Relaxed point defects in ZnMg2O3 (Cmc21)

Each is one defect in a periodic cell, named by the atoms that it adds and removes. Nearby atoms may have rearranged, and its site needn't be the most stable one. Unless it was free, the lattice is the bulk crystal's, which may come from another functional.

O in place of one Zn atom (Mg24O37Zn11, charge -2), loosely relaxed in r2SCAN:
72
Lattice="9.7816 0 0 0 0 -10.2617 4.8908 8.4682 -5.1308" pbc="T T T"
O 6.507 7.514 -13.367
O 9.75 7.516 -13.392
O 12.983 7.512 -13.407
Zn 4.832 6.594 -12.806
Mg 8.144 6.565 -12.787
Mg 11.368 6.567 -12.803
O 1.345 1.742 -10.938
O 9.747 4.074 -10.931
O 4.903 1.004 -10.798
O 3.302 3.843 -10.83
O 6.52 3.79 -10.832
O 4.865 6.627 -10.823
O 8.086 6.624 -10.824
O 11.418 6.606 -10.832
Mg 3.24 1.947 -10.272
Mg 6.553 1.898 -10.252
Mg 11.39 4.693 -10.266
Zn 9.759 7.511 -10.26
Mg 6.484 7.558 -10.255
Zn 4.915 4.743 -10.228
Mg 8.142 4.734 -10.24
Mg 13.016 7.541 -10.242
O 3.233 1.907 -8.291
O 6.498 1.921 -8.27
O 8.098 4.77 -8.265
O 11.425 4.755 -8.286
O 13 7.544 -8.28
O 6.473 7.564 -8.302
O 4.877 4.714 -8.229
O 9.744 7.544 -8.25
O 9.752 1.891 -7.887
Zn 9.765 3.779 -7.762
Mg 8.126 0.944 -7.738
Mg 1.603 0.959 -7.711
Zn 4.868 0.952 -7.72
Mg 3.232 3.778 -7.702
Mg 6.514 3.784 -7.68
Zn 4.857 6.626 -7.684
Mg 8.096 6.646 -7.658
Mg 11.378 6.617 -7.673
O 1.674 0.924 -5.721
O 4.864 0.949 -5.712
O 8.047 0.9 -5.741
O 3.22 3.742 -5.729
O 6.51 3.743 -5.708
O 9.776 3.816 -5.718
O 8.138 6.5 -5.691
O 4.839 6.552 -5.684
O 11.375 6.557 -5.705
Zn 9.741 1.879 -5.34
Mg 3.246 1.873 -5.12
Mg 6.49 1.863 -5.122
Mg 8.159 4.648 -5.11
Zn 4.853 4.659 -5.126
Mg 11.382 4.694 -5.118
Mg 12.995 7.532 -5.128
Zn 9.743 7.561 -5.145
Mg 6.488 7.334 -5.039
O 9.723 1.878 -3.303
O 3.241 1.92 -3.161
O 6.5 1.911 -3.159
O 8.087 4.718 -3.162
O 11.425 4.711 -3.162
O 4.87 4.698 -3.133
Mg 1.556 1.017 -2.561
Zn 4.869 0.972 -2.521
Mg 8.152 0.976 -2.526
Zn 9.759 3.688 -2.52
Mg 3.234 3.776 -2.533
Mg 6.503 3.771 -2.542
O 2.208 0.45 -0.756
O 7.95 0.822 -0.641

O in place of one Zn atom (Mg24O37Zn11, charge -4), loosely relaxed in r2SCAN:
72
Lattice="9.7816 0 0 0 0 -10.2617 4.8908 8.4682 -5.1308" pbc="T T T"
O 9.742 7.466 -13.381
O 12.998 7.48 -13.377
O 6.595 7.296 -13.26
Zn 4.857 6.508 -12.78
Mg 11.357 6.516 -12.76
Mg 8.287 6.327 -12.568
O 11.342 2.891 -11.558
O 9.609 4.933 -11.34
O 4.795 0.989 -10.815
O 6.608 3.77 -10.831
O 11.518 6.646 -10.793
O 4.918 6.698 -10.784
O 3.524 3.931 -10.606
O 7.982 6.754 -10.599
Mg 11.358 4.588 -10.445
Mg 6.458 1.874 -10.255
Mg 3.036 1.98 -10.318
Zn 9.791 7.443 -10.268
Zn 5.081 4.849 -10.166
Mg 8.123 4.823 -10.197
Mg 13.072 7.56 -10.211
Mg 6.434 7.724 -10.139
O 11.37 4.702 -8.394
O 3.231 1.903 -8.311
O 6.476 1.887 -8.272
O 8.116 4.712 -8.253
O 9.767 7.503 -8.251
O 4.966 4.765 -8.165
O 13.022 7.511 -8.247
O 6.464 7.654 -8.166
O 9.739 1.839 -8.129
Mg 1.596 0.838 -7.942
Mg 3.267 3.792 -7.866
Mg 8.129 0.918 -7.757
Zn 9.792 3.686 -7.754
Zn 4.811 0.91 -7.741
Mg 8.093 6.637 -7.709
Mg 11.383 6.558 -7.736
Mg 6.524 3.74 -7.647
Zn 4.9 6.652 -7.573
O 1.622 0.972 -5.863
O 3.232 3.722 -5.856
O 8.08 0.921 -5.752
O 8.182 6.413 -5.76
O 11.377 6.553 -5.768
O 4.865 0.91 -5.734
O 6.501 3.688 -5.694
O 9.806 3.75 -5.748
O 4.845 6.478 -5.591
Zn 9.772 1.849 -5.225
Mg 3.216 1.855 -5.199
Mg 11.423 4.684 -5.198
Mg 6.477 1.815 -5.12
Zn 4.812 4.578 -5.066
Mg 8.177 4.585 -5.141
Zn 9.708 7.533 -5.146
Mg 13.001 7.498 -5.098
Mg 6.575 7.214 -4.963
O 11.517 4.765 -3.298
O 3.226 1.824 -3.237
O 6.471 1.841 -3.156
O 9.678 1.776 -3.248
O 8.047 4.597 -3.241
O 4.8 4.582 -3.071
Mg 6.485 3.714 -2.554
Zn 4.805 0.931 -2.541
Mg 8.101 0.928 -2.49
Zn 9.902 3.646 -2.514
Mg 3.1 3.648 -2.386
Mg 1.51 1.103 -2.175
O 7.897 0.805 -0.601
O 1.869 0.498 -0.319

O in place of one Zn atom (Mg24O37Zn11, charge +1, atomic moments summing to 0.9 μB), loosely relaxed in r2SCAN:
72
Lattice="9.7816 0 0 0 0 -10.2617 4.8908 8.4682 -5.1308" pbc="T T T"
O 6.529 7.532 -13.416
O 9.783 7.516 -13.403
O 13.036 7.532 -13.418
Zn 4.89 6.576 -12.836
Mg 8.158 6.587 -12.828
Mg 11.408 6.589 -12.827
O 3.258 3.746 -10.866
O 6.524 3.746 -10.866
O 8.147 6.533 -10.853
O 11.413 6.532 -10.851
O 4.89 6.593 -10.851
O 9.781 3.596 -10.425
Mg 3.302 1.884 -10.265
Mg 6.481 1.884 -10.264
Zn 4.891 4.707 -10.279
Mg 6.519 7.532 -10.303
Zn 9.781 7.506 -10.26
Mg 13.042 7.532 -10.302
Mg 8.05 4.708 -10.184
Mg 11.513 4.706 -10.182
O 9.783 2.233 -9.977
O 9.782 2.089 -8.438
O 3.268 1.925 -8.298
O 6.513 1.925 -8.297
O 4.89 4.711 -8.29
O 9.782 7.516 -8.272
O 6.531 7.561 -8.331
O 13.033 7.559 -8.33
O 8.098 4.755 -8.233
O 11.458 4.753 -8.231
Mg 1.674 0.949 -7.801
Mg 8.108 0.949 -7.803
Zn 4.89 0.942 -7.712
Mg 3.292 3.78 -7.666
Mg 6.488 3.781 -7.665
Zn 4.891 6.614 -7.744
Mg 8.132 6.647 -7.675
Mg 11.431 6.645 -7.674
Zn 9.775 3.998 -7.619
O 1.624 0.937 -5.828
O 8.152 0.935 -5.83
O 4.89 0.922 -5.719
O 3.251 3.734 -5.704
O 6.531 3.735 -5.704
O 9.781 3.76 -5.667
O 4.891 6.561 -5.742
O 8.145 6.552 -5.705
O 11.421 6.55 -5.704
Zn 9.778 1.824 -5.175
Mg 3.255 1.852 -5.156
Mg 6.526 1.852 -5.156
Zn 4.892 4.685 -5.137
Mg 8.127 4.695 -5.129
Mg 11.437 4.693 -5.13
Mg 6.507 7.469 -5.126
Zn 9.785 7.523 -5.145
Mg 13.058 7.47 -5.127
O 9.783 1.847 -3.169
O 3.234 1.883 -3.186
O 6.548 1.884 -3.185
O 4.892 4.69 -3.145
O 8.156 4.692 -3.128
O 11.412 4.695 -3.128
Zn 9.785 3.72 -2.834
Zn 4.89 0.956 -2.597
Mg 3.275 3.746 -2.576
Mg 6.509 3.747 -2.576
Mg 1.628 0.942 -2.542
Mg 8.155 0.942 -2.543
O 1.82 0.817 -0.611
O 7.963 0.818 -0.612
O 4.892 0.935 -0.603

O in place of one Zn atom (Mg24O37Zn11, charge -1, atomic moments summing to 0.9 μB), loosely relaxed in r2SCAN:
72
Lattice="9.7816 0 0 0 0 -10.2617 4.8908 8.4682 -5.1308" pbc="T T T"
O 6.522 7.525 -13.367
O 9.757 7.511 -13.39
O 12.996 7.5 -13.408
Zn 4.854 6.594 -12.805
Mg 8.146 6.573 -12.786
Mg 11.379 6.565 -12.812
O 1.355 2.052 -11.003
O 9.758 4.013 -10.943
O 4.857 0.978 -10.81
O 3.321 3.836 -10.841
O 6.519 3.762 -10.842
O 4.882 6.622 -10.819
O 8.106 6.583 -10.816
O 11.408 6.57 -10.839
Mg 6.539 1.868 -10.263
Zn 9.771 7.502 -10.251
Mg 13.016 7.525 -10.263
Mg 3.301 1.977 -10.212
Zn 4.931 4.746 -10.231
Mg 8.124 4.698 -10.225
Mg 11.421 4.68 -10.25
Mg 6.502 7.538 -10.241
O 3.241 1.906 -8.262
O 6.497 1.902 -8.281
O 8.108 4.745 -8.26
O 11.42 4.73 -8.281
O 13.002 7.528 -8.3
O 6.497 7.564 -8.272
O 4.884 4.707 -8.238
O 9.755 7.529 -8.249
O 9.781 1.874 -7.993
Mg 8.145 0.941 -7.762
Zn 4.882 0.939 -7.693
Mg 1.616 0.953 -7.668
Zn 9.767 3.747 -7.737
Mg 3.241 3.782 -7.674
Mg 6.512 3.764 -7.681
Zn 4.858 6.617 -7.69
Mg 8.117 6.618 -7.671
Mg 11.387 6.599 -7.674
O 8.061 0.893 -5.762
O 1.664 0.923 -5.682
O 4.871 0.935 -5.696
O 3.226 3.741 -5.708
O 6.515 3.745 -5.71
O 9.759 3.802 -5.706
O 11.37 6.542 -5.703
O 4.84 6.557 -5.694
O 8.098 6.572 -5.696
Zn 9.723 1.867 -5.301
Mg 3.259 1.872 -5.113
Mg 6.503 1.862 -5.131
Zn 4.866 4.666 -5.128
Mg 8.144 4.687 -5.128
Mg 11.38 4.681 -5.116
Zn 9.757 7.543 -5.135
Mg 12.993 7.519 -5.128
Mg 6.454 7.381 -5.038
O 9.702 1.876 -3.277
O 6.498 1.902 -3.165
O 8.103 4.723 -3.165
O 11.417 4.697 -3.152
O 3.235 1.905 -3.144
O 4.884 4.702 -3.136
Mg 1.549 1.011 -2.643
Zn 9.749 3.711 -2.58
Mg 6.508 3.764 -2.556
Mg 8.128 0.948 -2.534
Zn 4.878 0.957 -2.54
Mg 3.254 3.778 -2.549
O 1.901 0.69 -0.653
O 7.964 0.816 -0.642

O in place of one Zn atom (Mg24O37Zn11, charge -3, atomic moments summing to 0.9 μB), loosely relaxed in r2SCAN:
72
Lattice="9.7816 0 0 0 0 -10.2617 4.8908 8.4682 -5.1308" pbc="T T T"
O 9.756 7.464 -13.374
O 12.995 7.475 -13.392
O 6.579 7.38 -13.315
Zn 4.864 6.528 -12.806
Mg 11.371 6.512 -12.761
Mg 8.24 6.394 -12.631
O 11.144 2.851 -11.544
O 9.616 4.832 -11.282
O 4.892 0.957 -10.798
O 6.582 3.763 -10.83
O 11.505 6.609 -10.793
O 4.91 6.655 -10.804
O 3.461 3.843 -10.684
O 7.999 6.74 -10.671
Mg 11.356 4.573 -10.395
Mg 3.234 1.915 -10.251
Zn 9.795 7.445 -10.263
Mg 6.537 1.868 -10.248
Zn 5.014 4.794 -10.19
Mg 8.083 4.825 -10.193
Mg 13.065 7.54 -10.225
Mg 6.434 7.679 -10.161
O 11.385 4.683 -8.372
O 3.261 1.88 -8.27
O 6.5 1.885 -8.267
O 9.762 7.498 -8.251
O 13.016 7.504 -8.262
O 4.925 4.73 -8.193
O 8.101 4.732 -8.246
O 6.456 7.63 -8.197
O 9.766 1.842 -8.073
Mg 1.617 0.88 -7.801
Mg 8.146 0.911 -7.756
Zn 9.771 3.704 -7.754
Mg 3.25 3.768 -7.78
Zn 4.864 0.9 -7.7
Mg 6.511 3.742 -7.652
Mg 11.384 6.549 -7.734
Mg 8.091 6.648 -7.681
Zn 4.882 6.623 -7.61
O 8.073 0.9 -5.759
O 1.637 0.972 -5.791
O 3.228 3.72 -5.794
O 11.394 6.536 -5.76
O 4.873 0.909 -5.703
O 6.492 3.7 -5.694
O 9.777 3.781 -5.746
O 8.156 6.472 -5.725
O 4.867 6.513 -5.62
Zn 9.746 1.867 -5.275
Mg 11.404 4.674 -5.167
Mg 6.492 1.824 -5.114
Mg 3.238 1.854 -5.144
Zn 4.824 4.614 -5.069
Mg 8.148 4.624 -5.145
Zn 9.748 7.51 -5.138
Mg 13.01 7.499 -5.114
Mg 6.548 7.352 -5.018
O 9.661 1.818 -3.292
O 11.462 4.725 -3.251
O 3.237 1.838 -3.181
O 6.482 1.85 -3.151
O 8.055 4.613 -3.224
O 4.797 4.606 -3.077
Mg 6.47 3.718 -2.551
Zn 4.841 0.922 -2.527
Mg 8.112 0.922 -2.511
Zn 9.781 3.661 -2.533
Mg 3.1 3.658 -2.404
Mg 1.512 1.101 -2.323
O 7.968 0.81 -0.615
O 1.954 0.621 -0.488

Mg in place of one O atom (Mg25O35Zn12, charge +2), relaxed in r2SCAN:
72
Lattice="9.7816 0 0 0 0 -10.2617 4.8908 8.4682 -5.1308" pbc="T T T"
O 6.513 7.488 -13.453
O 9.792 7.523 -13.447
O 13.022 7.501 -13.433
Mg 8.166 6.543 -12.907
Zn 4.878 6.613 -12.809
Mg 11.389 6.658 -12.739
Mg 3.294 1.645 -10.961
O 8.139 6.486 -10.933
O 6.553 3.68 -10.798
O 9.782 3.702 -10.781
O 4.893 6.588 -10.802
O 11.416 6.587 -10.764
O 3.272 3.628 -10.707
Zn 4.984 4.716 -10.362
Mg 6.579 7.49 -10.35
Zn 9.701 7.535 -10.376
Zn 9.804 1.8 -10.257
Mg 11.38 4.694 -10.344
Mg 13.051 7.522 -10.251
Mg 6.517 1.798 -10.219
Mg 8.169 4.649 -10.226
Mg 3.328 3.32 -8.675
O 6.606 7.497 -8.383
O 9.69 7.485 -8.373
O 6.482 1.845 -8.256
O 9.848 1.831 -8.266
O 11.629 4.646 -8.263
O 8.157 4.653 -8.251
O 13.03 7.46 -8.257
O 4.747 4.654 -8.218
Mg 11.291 6.61 -7.89
Zn 5.008 6.653 -7.889
Zn 4.641 1.039 -7.811
Mg 1.667 0.872 -7.676
Mg 8.153 0.933 -7.732
Mg 6.475 3.726 -7.698
Zn 9.847 3.723 -7.694
Mg 8.152 6.53 -7.689
Mg 3.307 5.151 -6.774
O 11.539 6.365 -5.876
O 8.149 0.884 -5.764
O 4.781 6.412 -5.832
O 1.676 0.924 -5.689
O 4.845 0.956 -5.732
O 6.533 3.721 -5.731
O 9.795 3.735 -5.71
O 8.135 6.523 -5.719
O 3.24 3.834 -5.341
Mg 6.526 1.826 -5.22
Zn 9.76 1.834 -5.181
Mg 8.157 4.632 -5.155
Mg 6.456 7.415 -5.169
Zn 9.81 7.433 -5.159
Mg 3.269 1.895 -5.068
Mg 13.022 7.497 -5.132
Zn 5.05 4.605 -4.898
Mg 11.277 4.642 -4.88
O 9.745 1.846 -3.181
O 6.574 1.867 -3.231
O 8.152 4.659 -3.185
O 4.952 4.678 -2.96
O 3.251 1.862 -2.94
O 11.377 4.737 -2.933
Mg 1.55 0.88 -2.683
Zn 5.006 0.873 -2.711
Mg 8.146 0.906 -2.556
Mg 3.264 3.802 -2.574
Mg 6.589 3.697 -2.515
Zn 9.722 3.697 -2.5
O 1.567 0.784 -0.706
O 5.016 0.794 -0.712
O 8.142 0.883 -0.582

Mg in place of one O atom (Mg25O35Zn12, charge +4), loosely relaxed in r2SCAN:
72
Lattice="9.7816 0 0 0 0 -10.2617 4.8908 8.4682 -5.1308" pbc="T T T"
O 6.507 7.463 -13.463
O 9.813 7.455 -13.458
O 13.014 7.528 -13.411
Mg 8.153 6.515 -12.904
Zn 4.852 6.561 -12.829
Mg 11.43 6.552 -12.771
Mg 3.268 1.665 -11.083
O 8.144 6.505 -10.937
O 6.54 3.704 -10.822
O 9.767 3.709 -10.825
O 4.899 6.615 -10.825
O 11.41 6.587 -10.798
O 3.259 3.603 -10.646
Mg 11.326 4.707 -10.351
Zn 5.033 4.768 -10.352
Mg 6.513 1.832 -10.274
Zn 9.78 1.825 -10.305
Mg 8.165 4.656 -10.253
Mg 6.594 7.484 -10.316
Zn 9.703 7.486 -10.326
Mg 13.043 7.525 -10.263
Mg 3.315 3.561 -8.691
O 6.621 7.518 -8.368
O 9.68 7.514 -8.351
O 6.474 1.904 -8.297
O 9.826 1.88 -8.304
O 8.153 4.675 -8.278
O 11.584 4.678 -8.277
O 4.78 4.69 -8.225
O 13.019 7.426 -8.25
Mg 11.264 6.625 -7.878
Zn 5.023 6.711 -7.88
Mg 8.153 0.972 -7.752
Mg 6.496 3.78 -7.679
Zn 9.808 3.76 -7.688
Mg 8.149 6.535 -7.68
Mg 1.308 0.696 -7.551
Zn 5.224 0.689 -7.571
Mg 3.313 5.285 -6.781
O 11.542 6.375 -5.863
O 8.134 0.895 -5.786
O 4.775 6.423 -5.827
O 1.682 0.929 -5.687
O 4.856 0.958 -5.715
O 6.544 3.711 -5.724
O 9.781 3.723 -5.723
O 8.142 6.527 -5.717
O 3.252 3.782 -5.554
Mg 8.161 4.642 -5.15
Mg 6.459 7.409 -5.181
Zn 9.826 7.402 -5.202
Mg 6.556 1.853 -5.141
Zn 9.73 1.853 -5.148
Mg 13.026 7.515 -5.106
Mg 3.266 1.895 -5.026
Zn 5.024 4.571 -4.945
Mg 11.307 4.586 -4.946
O 9.727 1.823 -3.178
O 6.568 1.853 -3.179
O 8.149 4.654 -3.191
O 4.927 4.657 -3.006
O 11.409 4.673 -2.998
O 3.252 1.871 -2.925
Mg 1.531 0.885 -2.669
Zn 5.017 0.87 -2.657
Mg 8.145 0.883 -2.535
Mg 6.584 3.709 -2.534
Zn 9.719 3.692 -2.543
Mg 3.275 3.803 -2.517
O 1.573 0.805 -0.669
O 4.96 0.818 -0.619
O 8.126 0.885 -0.567

Mg in place of one O atom (Mg25O35Zn12, charge +3, atomic moments summing to 0.4 μB), relaxed in r2SCAN:
72
Lattice="9.7816 0 0 0 0 -10.2617 4.8908 8.4682 -5.1308" pbc="T T T"
O 6.515 7.489 -13.456
O 9.8 7.494 -13.454
O 13.019 7.51 -13.422
Mg 8.158 6.528 -12.907
Zn 4.874 6.598 -12.813
Mg 11.407 6.608 -12.754
Mg 3.272 1.656 -11.016
O 8.142 6.501 -10.937
O 6.544 3.696 -10.81
O 9.775 3.708 -10.802
O 4.894 6.595 -10.809
O 11.41 6.584 -10.778
O 3.265 3.616 -10.674
Mg 6.523 1.819 -10.253
Zn 9.787 1.814 -10.283
Zn 4.998 4.734 -10.343
Mg 11.357 4.698 -10.335
Mg 6.582 7.491 -10.344
Zn 9.704 7.509 -10.349
Mg 13.046 7.52 -10.255
Mg 8.166 4.657 -10.242
Mg 3.315 3.398 -8.665
O 6.611 7.51 -8.383
O 9.688 7.505 -8.36
O 6.489 1.877 -8.281
O 9.828 1.858 -8.286
O 8.153 4.671 -8.267
O 11.609 4.654 -8.27
O 13.025 7.437 -8.253
O 4.757 4.657 -8.221
Mg 11.278 6.612 -7.883
Zn 5.017 6.677 -7.892
Zn 4.947 0.864 -7.683
Mg 8.157 0.943 -7.734
Zn 9.824 3.746 -7.693
Mg 6.489 3.755 -7.689
Mg 8.148 6.538 -7.687
Mg 1.531 0.823 -7.64
Mg 3.308 5.22 -6.791
O 11.536 6.373 -5.867
O 8.141 0.886 -5.768
O 4.778 6.411 -5.836
O 1.684 0.93 -5.698
O 4.848 0.96 -5.721
O 6.539 3.713 -5.728
O 9.786 3.727 -5.719
O 8.137 6.526 -5.718
O 3.245 3.808 -5.459
Mg 6.543 1.838 -5.173
Zn 9.751 1.839 -5.171
Mg 8.159 4.635 -5.152
Mg 6.453 7.407 -5.175
Zn 9.823 7.41 -5.187
Mg 13.026 7.502 -5.12
Mg 3.264 1.9 -5.039
Zn 5.03 4.579 -4.926
Mg 11.294 4.61 -4.918
O 9.736 1.835 -3.184
O 6.567 1.86 -3.199
O 8.15 4.656 -3.186
O 4.936 4.675 -2.987
O 11.392 4.709 -2.97
O 3.249 1.872 -2.927
Mg 1.538 0.883 -2.676
Zn 5.005 0.877 -2.675
Mg 8.147 0.893 -2.55
Mg 6.582 3.708 -2.524
Zn 9.724 3.694 -2.522
Mg 3.268 3.809 -2.529
O 1.564 0.79 -0.689
O 4.984 0.809 -0.655
O 8.135 0.88 -0.58

Zn in place of one O atom (Mg24O35Zn13, charge +2), loosely relaxed in r2SCAN:
72
Lattice="9.7816 0 0 0 0 -10.2617 4.8908 8.4682 -5.1308" pbc="T T T"
O 6.533 7.535 -13.457
O 13.036 7.501 -13.439
O 9.796 7.579 -13.449
Mg 8.177 6.57 -12.912
Zn 4.903 6.628 -12.798
Mg 11.393 6.666 -12.743
Mg 3.301 1.703 -10.971
O 8.16 6.521 -10.938
O 3.293 3.663 -10.772
O 6.574 3.705 -10.799
O 9.807 3.727 -10.792
O 4.915 6.589 -10.799
O 11.431 6.585 -10.765
Mg 6.589 7.509 -10.353
Zn 9.732 7.547 -10.372
Zn 9.811 1.827 -10.276
Zn 4.966 4.699 -10.336
Mg 11.432 4.68 -10.312
Mg 13.069 7.523 -10.26
Mg 6.547 1.82 -10.241
Mg 8.192 4.678 -10.241
Zn 3.366 3.086 -8.611
O 6.608 7.512 -8.382
O 9.723 7.504 -8.369
O 6.529 1.868 -8.276
O 9.832 1.857 -8.286
O 11.649 4.626 -8.264
O 8.175 4.684 -8.266
O 13.045 7.483 -8.274
O 4.766 4.636 -8.231
Mg 11.327 6.611 -7.886
Zn 5.004 6.654 -7.889
Zn 4.76 1.068 -7.798
Mg 1.646 0.924 -7.696
Mg 8.174 0.932 -7.739
Mg 6.504 3.747 -7.714
Zn 9.856 3.746 -7.712
Mg 8.168 6.555 -7.696
Mg 3.32 5.041 -6.833
O 11.538 6.382 -5.881
O 8.16 0.89 -5.769
O 4.855 0.979 -5.758
O 4.799 6.41 -5.844
O 1.697 0.946 -5.716
O 6.548 3.731 -5.744
O 9.799 3.744 -5.728
O 8.148 6.542 -5.722
O 3.251 3.842 -5.297
Mg 6.544 1.843 -5.216
Zn 9.773 1.85 -5.189
Mg 8.169 4.648 -5.163
Mg 6.468 7.434 -5.176
Zn 9.824 7.453 -5.176
Mg 3.28 1.904 -5.054
Mg 13.039 7.488 -5.149
Zn 5.07 4.624 -4.905
Mg 11.277 4.661 -4.905
O 6.585 1.886 -3.23
O 9.762 1.865 -3.191
O 8.164 4.686 -3.191
O 4.976 4.704 -2.975
O 11.375 4.764 -2.97
O 3.263 1.867 -2.947
Mg 1.558 0.893 -2.672
Zn 5.02 0.892 -2.698
Mg 8.164 0.921 -2.57
Mg 3.272 3.829 -2.631
Mg 6.602 3.722 -2.513
Zn 9.743 3.724 -2.511
O 1.589 0.808 -0.697
O 5.016 0.827 -0.695
O 8.161 0.883 -0.596

Zn in place of one O atom (Mg24O35Zn13, charge +4), loosely relaxed in r2SCAN:
72
Lattice="9.7816 0 0 0 0 -10.2617 4.8908 8.4682 -5.1308" pbc="T T T"
O 6.522 7.535 -13.441
O 9.768 7.518 -13.365
O 12.968 7.544 -13.432
Zn 4.841 6.64 -12.906
Mg 11.394 6.543 -12.786
Mg 8.129 6.565 -12.825
Mg 3.103 1.755 -11.135
O 8.124 6.537 -10.858
O 4.872 6.758 -10.908
O 3.336 3.667 -10.761
O 6.449 3.698 -10.764
O 9.779 3.729 -10.803
O 11.402 6.542 -10.818
O 4.843 1.096 -10.632
Mg 6.715 1.756 -10.455
Zn 4.924 4.956 -10.497
Zn 9.793 1.85 -10.276
Mg 6.555 7.514 -10.276
Mg 12.985 7.553 -10.281
Mg 8.156 4.674 -10.227
Mg 11.407 4.656 -10.22
Zn 9.746 7.426 -10.23
Zn 4.799 2.789 -9.436
O 6.409 1.925 -8.37
O 4.854 4.469 -8.357
O 9.746 1.881 -8.282
O 8.135 4.705 -8.264
O 11.417 4.718 -8.25
O 6.51 7.439 -8.33
O 13.009 7.455 -8.307
O 9.724 7.528 -8.244
Mg 8.114 0.955 -7.738
Zn 9.77 3.779 -7.679
Zn 4.885 6.608 -7.734
Mg 8.131 6.56 -7.656
Mg 11.336 6.612 -7.687
Mg 1.326 0.782 -7.554
Mg 6.586 3.792 -7.589
Zn 5.223 0.699 -7.427
Mg 3.229 4.273 -7.348
O 8.064 0.946 -5.77
O 4.856 6.458 -5.771
O 1.659 0.952 -5.67
O 9.755 3.773 -5.708
O 8.134 6.586 -5.687
O 11.368 6.566 -5.709
O 4.874 0.964 -5.584
O 6.535 3.735 -5.649
O 3.218 3.753 -5.519
Zn 9.706 1.904 -5.171
Mg 6.468 7.455 -5.153
Mg 8.159 4.706 -5.081
Mg 13.037 7.422 -5.142
Zn 9.745 7.527 -5.097
Mg 3.232 1.875 -4.986
Mg 6.544 1.899 -5.015
Zn 4.943 4.658 -5.01
Mg 11.307 4.707 -5.025
O 9.72 1.868 -3.208
O 8.134 4.698 -3.115
O 11.39 4.692 -3.076
O 6.552 1.867 -3.019
O 4.911 4.709 -3.03
O 3.208 1.851 -2.922
Mg 1.456 0.829 -2.693
Zn 4.952 0.895 -2.654
Mg 8.195 0.861 -2.587
Mg 3.251 3.836 -2.603
Zn 9.747 3.728 -2.529
Mg 6.547 3.771 -2.514
O 1.51 0.804 -0.708
O 8.244 0.792 -0.634

Zn in place of one O atom (Mg24O35Zn13, charge -2), loosely relaxed in r2SCAN:
72
Lattice="9.7816 0 0 0 0 -10.2617 4.8908 8.4682 -5.1308" pbc="T T T"
O 6.647 7.38 -13.416
O 9.796 7.49 -13.369
O 12.957 7.478 -13.413
Zn 4.899 6.628 -12.862
Mg 8.229 6.475 -12.783
Mg 11.388 6.526 -12.775
O 9.778 3.826 -11.098
O 4.883 6.532 -10.854
O 4.894 0.972 -10.76
O 3.217 3.734 -10.78
O 6.54 3.739 -10.791
O 8.173 6.52 -10.832
O 11.404 6.53 -10.813
Zn 9.803 1.82 -10.564
Mg 3.185 1.836 -10.268
Mg 6.594 1.85 -10.271
Mg 8.222 4.626 -10.219
Mg 11.323 4.636 -10.23
Zn 4.882 4.655 -10.218
Mg 6.524 7.382 -10.218
Mg 13.044 7.415 -10.22
Zn 9.775 7.523 -10.243
O 3.215 1.836 -8.262
O 6.562 1.847 -8.277
Zn 9.871 2.034 -8.328
O 8 4.933 -8.275
O 6.461 7.515 -8.295
O 13.05 7.484 -8.284
O 4.86 4.633 -8.231
O 11.416 4.8 -8.248
O 9.777 7.573 -8.237
Zn 4.9 0.936 -7.724
Mg 3.196 3.741 -7.702
Mg 6.548 3.758 -7.709
Zn 4.886 6.541 -7.658
Mg 11.415 6.655 -7.664
Mg 8.1 6.739 -7.645
Mg 1.851 0.649 -7.462
Mg 8.011 0.777 -7.489
Zn 9.631 4.08 -7.481
O 4.908 0.947 -5.731
O 3.254 3.76 -5.732
O 6.503 3.761 -5.732
O 4.888 6.603 -5.663
O 11.453 6.639 -5.703
O 8.106 6.653 -5.691
O 7.993 0.822 -5.552
Zn 9.807 1.933 -5.596
O 1.829 0.802 -5.517
O 9.768 4.041 -5.483
Mg 3.342 1.915 -5.096
Mg 6.476 1.914 -5.092
Zn 4.881 4.712 -5.107
Mg 8.049 4.788 -5.091
Mg 11.484 4.778 -5.098
Zn 9.781 7.517 -5.112
Mg 6.481 7.629 -5.121
Mg 13.069 7.609 -5.136
O 9.778 1.879 -3.416
O 3.318 1.951 -3.156
O 8.068 4.678 -3.158
O 11.502 4.717 -3.155
O 6.489 1.935 -3.147
O 4.881 4.699 -3.11
Mg 1.623 0.974 -2.852
Mg 8.17 0.955 -2.807
Zn 9.786 3.736 -2.812
Zn 4.897 0.984 -2.492
Mg 3.271 3.778 -2.491
Mg 6.498 3.775 -2.499
O 1.731 0.891 -0.9
O 8.079 0.899 -0.846
